Relaxed crystal structures

CuI (P63mc), relaxed in HSE06:
{"group": "P6_3mc", "cell": {"a": 4.297, "c": 7.071}, "sites": [["Cu", "2b", "1/3", "2/3", 0], ["I", "2b", "1/3", "2/3", 0.3724]]}

Cu2HgI4 (I-42m), relaxed in HSE06:
{"group": "I-42m", "cell": {"a": 6.165, "c": 12.654}, "sites": [["Hg", "2a", 0, 0, 0], ["Cu", "4d", 0, 0.5, 0.25], ["I", "8i", 0.2624, 0.2624, 0.132]]}

AgCuI2 (P-4m2), relaxed in HSE06:
{"group": "P-4m2", "cell": {"a": 4.443, "c": 6.496}, "sites": [["Cu", "1a", 0, 0, 0], ["Ag", "1c", 0.5, 0.5, 0.5], ["I", "2g", 0, 0.5, 0.2246]]}

Cu3GaTe2I2 (P-4m2), relaxed in HSE06:
{"group": "P-4m2", "cell": {"a": 4.286, "c": 12.192}, "sites": [["Ga", "1a", 0, 0, 0], ["Te", "2g", 0, 0.5, 0.129], ["Cu", "2f", 0.5, 0.5, 0.2431], ["I", "2g", 0, 0.5, 0.6258], ["Cu", "1d", 0, 0, 0.5]]}

CuZnTeI (P3m1), relaxed in PBE:
{"group": "P3m1", "cell": {"a": 4.333, "c": 7.159}, "sites": [["Zn", "1b", "1/3", "2/3", 0], ["I", "1b", "1/3", "2/3", 0.3907], ["Cu", "1c", "2/3", "1/3", 0.5283], ["Te", "1c", "2/3", "1/3", 0.8849]]}

CuZnTeI (P3m1), relaxed in HSE06:
{"group": "P3m1", "cell": {"a": 4.325, "c": 7.14}, "sites": [["Zn", "1b", "1/3", "2/3", 0], ["I", "1b", "1/3", "2/3", 0.3884], ["Cu", "1c", "2/3", "1/3", 0.5287], ["Te", "1c", "2/3", "1/3", 0.8871]]}

CuCdTeI (P3m1), relaxed in HSE06:
{"group": "P3m1", "cell": {"a": 4.524, "c": 7.349}, "sites": [["Cd", "1b", "1/3", "2/3", 0], ["I", "1b", "1/3", "2/3", 0.4009], ["Cu", "1c", "2/3", "1/3", 0.5234], ["Te", "1c", "2/3", "1/3", 0.8722]]}

CuZnTeI (P3m1), relaxed in HSE06:
{"group": "P3m1", "cell": {"a": 4.324, "c": 14.261}, "sites": [["Zn", "1b", "1/3", "2/3", 0], ["I", "1b", "1/3", "2/3", 0.1945], ["Cu", "1c", "2/3", "1/3", 0.2605], ["I", "1c", "2/3", "1/3", 0.4416], ["Cu", "1b", "1/3", "2/3", 0.5123], ["Te", "1b", "1/3", "2/3", 0.6916], ["Zn", "1c", "2/3", "1/3", 0.7502], ["Te", "1c", "2/3", "1/3", 0.9436]]}

CuZnTeI (Pmm2), relaxed in PBE:
{"group": "Pmm2", "cell": {"a": 4.355, "b": 4.419, "c": 6.106}, "sites": [["Cu", "1a", 0, 0, 0], ["Te", "1b", 0, 0.5, 0.2072], ["Zn", "1d", 0.5, 0.5, 0.4412], ["I", "1c", 0.5, 0, 0.7275]]}

CuZnTeI (I212121), relaxed in HSE06:
{"group": "I2_12_12_1", "cell": {"a": 6.181, "b": 6.188, "c": 12.174}, "sites": [["Cu", "4c", 0, 0.25, 0.1332], ["Zn", "4c", 0, 0.25, 0.6454], ["Te", "4a", 0.7628, 0, 0.25], ["I", "4b", 0.25, -0.0012, 0]]}

CuZnTeI (R3m), relaxed in PBE:
{"group": "R3m", "cell": {"a": 4.342, "c": 21.354}, "sites": [["Zn", "3a", 0, 0, 0], ["I", "3a", 0, 0, 0.131], ["Cu", "3a", 0, 0, 0.5093], ["Te", "3a", 0, 0, 0.6287]]}

CuGaSbI (R3m), relaxed in PBE:
{"group": "R3m", "cell": {"a": 4.358, "c": 21.656}, "sites": [["Ga", "3a", 0, 0, 0], ["I", "3a", 0, 0, 0.1325], ["Cu", "3a", 0, 0, 0.5116], ["Sb", "3a", 0, 0, 0.6287]]}

CuZnTeI (R3m), relaxed in HSE06:
{"group": "R3m", "cell": {"a": 4.331, "c": 21.313}, "sites": [["Zn", "3a", 0, 0, 0], ["I", "3a", 0, 0, 0.1301], ["Cu", "3a", 0, 0, 0.5094], ["Te", "3a", 0, 0, 0.6294]]}
